Relaxed structures from a DFT study of these cases:
- Sn on Ga's site with added F near the interface of amorphous SiO2 on amorphous InGaZnO4 (model 2)
- Sn on Ga's site near the interface of amorphous SiO2 on amorphous InGaZnO4 (model 2)

They can include metastable forms and reference structures, such as a clean host or a free molecule. Learned potentials proposed many of the starting structures, and made any amorphous part.

A periodic cell (Ga20In20O150Si35Zn20), relaxed in r2SCAN:
245
Lattice="11 0 0 0 11 0 0 0 26.7144" pbc="T T T"
In 10.973 9.027 0.042
O 3.451 9.074 0.048
In 8.398 5.851 0.12
Zn 9.021 1.163 0.234
O 6.988 1.482 0.154
Zn 10.709 3.529 0.623
O 7.223 3.991 0.556
O 6.629 6.937 0.71
O 6.756 9.508 0.897
Zn 5.883 0.214 0.963
O 9.728 10.534 0.986
Ga 2.518 10.511 1.077
Zn 2.649 7.563 1.201
O 9.691 7.778 1.239
Zn 2.348 2.534 1.745
O 3.925 6.251 1.7
O 4.213 0.022 1.757
O 9.533 2.403 1.794
O 1.447 9.151 1.803
O 1.018 4.05 2.02
O 1.609 0.831 2.144
O 9.067 5.329 2.099
In 8.46 9.226 2.242
Zn 10.675 6.588 2.374
Zn 10.545 0.715 2.45
In 7.878 3.436 2.578
In 5.692 6.67 2.593
O 3.539 3.319 2.971
O 1.46 6.825 2.956
In 2.81 5.231 3.183
O 6.598 1.981 3.348
O 7.453 7.64 3.432
Ga 4.558 10.243 3.421
O 8.931 10.799 3.541
O 6.727 5.067 3.638
Ga 1.662 8.573 3.638
O 3.561 8.728 3.715
In 0.042 3.59 3.802
Ga 8.469 5.98 3.837
O 6.348 10.173 3.783
Zn 4.817 2.38 4.021
Zn 1.909 0.798 4.247
O 0.163 1.614 4.257
Ga 7.358 0.656 4.424
O 9.12 4.063 4.399
O 10.036 6.762 4.417
O 3.846 0.606 4.459
O 4.408 6.218 4.456
O 0.92 9.984 4.622
O 1.544 4.619 5.081
Zn 6.897 8.662 5.115
Zn 10.084 0.075 5.156
Ga 5.73 5.127 5.329
Ga 3.733 7.657 5.515
O 4.588 3.599 5.64
O 1.831 7.759 5.566
O 8.629 1.325 5.659
O 5.036 8.955 6.007
Ga 2.764 3.592 6.131
In 0.268 6.332 6.071
O 6.661 6.741 6.105
O 8.29 9.583 6.129
O 6.168 0.976 6.218
O 2.383 1.77 6.329
In 4.328 0 6.446
In 8.993 3.228 6.402
O 7.032 4.229 6.426
Ga 1.095 9.468 6.467
O 10.983 10.955 6.951
O 9.568 5.305 7.08
Zn 6.076 2.714 7.242
O 4.022 6.616 7.151
Zn 7.836 0.392 7.286
Ga 7.771 5.83 7.284
O 2.694 9.876 7.263
Ga 0.88 1.475 7.427
O 10.848 2.985 7.408
Zn 5.61 7.743 7.542
O 10.89 8.309 7.451
Ga 9.083 8.865 7.586
O 2.816 4.03 7.918
O 7.961 2.286 8.187
O 1.078 6.088 8.198
Ga 2.947 5.848 8.411
O 8.233 7.421 8.355
O 4.52 0.525 8.527
Zn 10.9 4.553 8.54
Zn 3.415 2.293 8.725
O 8.414 10.159 8.818
O 7.196 5.284 9.008
O 1.719 1.44 9.102
O 5.265 3.042 9.113
O 5.426 8.72 9.131
Ga 0.685 7.802 9.235
In 3.528 9.681 9.159
O 2.641 7.68 9.606
Ga 8.673 2.733 9.826
Ga 8.709 6.219 9.841
Ga 5.712 4.677 9.879
O 0.619 9.589 10.021
Zn 9.945 10.627 9.973
O 10.074 1.576 10.134
O 9.57 4.432 10.136
O 3.925 5.407 10.092
In 5.702 1.193 10.185
O 10.349 7.093 10.268
In 7.117 9.001 10.3
Ga 0.805 2.05 10.552
O 3.789 1.229 11.145
O 7.434 2.103 11.089
O 1.281 3.783 11.063
O 3.459 10.774 11.113
Ga 3.611 7.176 11.235
O 7.908 7.219 11.201
Ga 3.027 4.277 11.484
O 6.197 10.544 11.464
O 6.288 4.836 11.575
O 8.903 9.86 11.565
In 1.492 10.14 11.849
Zn 10.696 4.815 11.872
O 5.247 7.819 11.93
O 0.888 1.107 12.124
In 9.675 8.019 12.275
O 2.732 8.479 12.296
O 2.708 5.903 12.38
In 7.836 0.501 12.482
Zn 6.268 3.417 12.812
O 4.147 3.684 12.825
In 6.727 6.46 12.823
In 4.498 9.695 12.825
O 10.759 6.391 12.908
Zn 1.423 7.187 13.345
O 10.12 3.623 13.545
O 0.377 9.121 13.511
O 6.439 1.731 13.638
O 7.738 4.789 13.812
O 9.352 0.801 13.895
In 0.401 2.025 13.87
O 8.191 7.662 13.866
O 2.535 10.565 13.896
In 3.533 5.122 14.219
O 5.287 6.355 14.45
O 5.627 10.412 14.363
Si 8.982 4.167 14.62
Si 1.287 9.922 14.645
O 2.031 3.051 14.698
Si 5.706 0.933 14.867
O 2.246 6.556 15.136
O 0.316 0.135 15.237
O 4.263 1.579 15.235
Si 9.65 0.006 15.27
O 8.991 9.565 15.347
Si 8.217 8.151 15.403
O 8.336 2.957 15.487
Si 3.135 2.567 15.768
O 9.772 5.017 15.79
Si 5.362 7.267 15.803
O 4.096 8.274 15.837
O 6.68 8.16 15.92
O 1.553 8.975 15.915
O 3.941 4.021 16.128
O 6.63 1.102 16.206
Si 2.588 7.766 16.178
O 8.987 7.313 16.535
O 9.22 0.787 16.597
Si 8.009 1.854 16.599
O 5.188 6.196 17.017
O 2.433 2.021 17.09
Si 9.377 5.865 17.115
Si 4.689 4.726 17.438
O 2.524 7.41 17.737
O 5.917 3.829 17.912
O 8.159 5.151 17.919
O 8.049 2.479 18.082
O 10.539 6.11 18.216
O 0.478 0.746 18.302
Si 1.755 1.75 18.513
Si 7.407 3.873 18.564
O 3.622 4.777 18.626
O 1.251 3.13 19.183
Si 2.535 7.846 19.294
O 9.824 9.693 19.291
O 2.865 1.017 19.447
O 2.994 9.372 19.529
Si 10.748 0.02 19.556
Si 10.818 6.494 19.774
O 1.068 7.511 19.86
O 3.57 6.933 20.113
O 7.4 3.91 20.172
Si 3.755 5.34 20.152
O 9.819 1.089 20.355
Si 2.568 10.702 20.358
O 0.103 5.087 20.548
O 9.633 7.355 20.488
Si 1.195 3.882 20.622
Si 9.25 8.925 20.647
O 0.973 10.617 20.555
O 5.214 5.138 20.733
O 2.624 4.559 20.986
O 7.658 9 20.988
Si 6.471 4.412 21.406
O 0.932 2.734 21.727
Si 9.332 0.546 21.809
O 9.807 9.943 21.844
O 3.264 10.877 21.785
O 7.712 0.498 21.886
O 5.879 3.164 22.248
Si 7.167 9.981 22.215
O 7.249 5.465 22.317
O 5.573 9.859 22.256
Si 4.355 10.659 22.948
O 9.979 1.475 22.954
Si 0.413 2.216 23.163
O 9.565 4.989 23.401
O 8.761 7.406 23.368
O 4.948 1.048 23.522
Si 5.331 2.607 23.648
Si 8.21 5.882 23.55
O 7.772 9.723 23.703
O 1.343 1.191 24.022
O 3.956 3.337 24.174
O 0.435 3.472 24.158
O 3.715 9.828 24.17
O 0.909 5.987 24.264
Si 8.815 8.672 24.381
Si 10.739 4.879 24.483
O 6.482 2.88 24.764
O 3.21 7.299 24.778
O 10.256 9.178 24.824
O 7.535 5.659 24.968
Si 3.934 8.671 25.28
Si 2.032 6.35 25.373
O 5.537 8.431 25.4
Si 1.175 1.266 25.649
Si 3.451 3.503 25.704
O 8.101 8.21 25.787
O 2.725 4.933 25.895
O 10.207 4.895 26.034
O 10.764 1.855 26.18
O 2.373 2.337 26.231
O 1.475 10.802 26.257
Si 6.371 2.948 26.385
Si 6.667 8.289 26.526
O 1.285 7.141 26.57
O 4.751 3.178 26.662
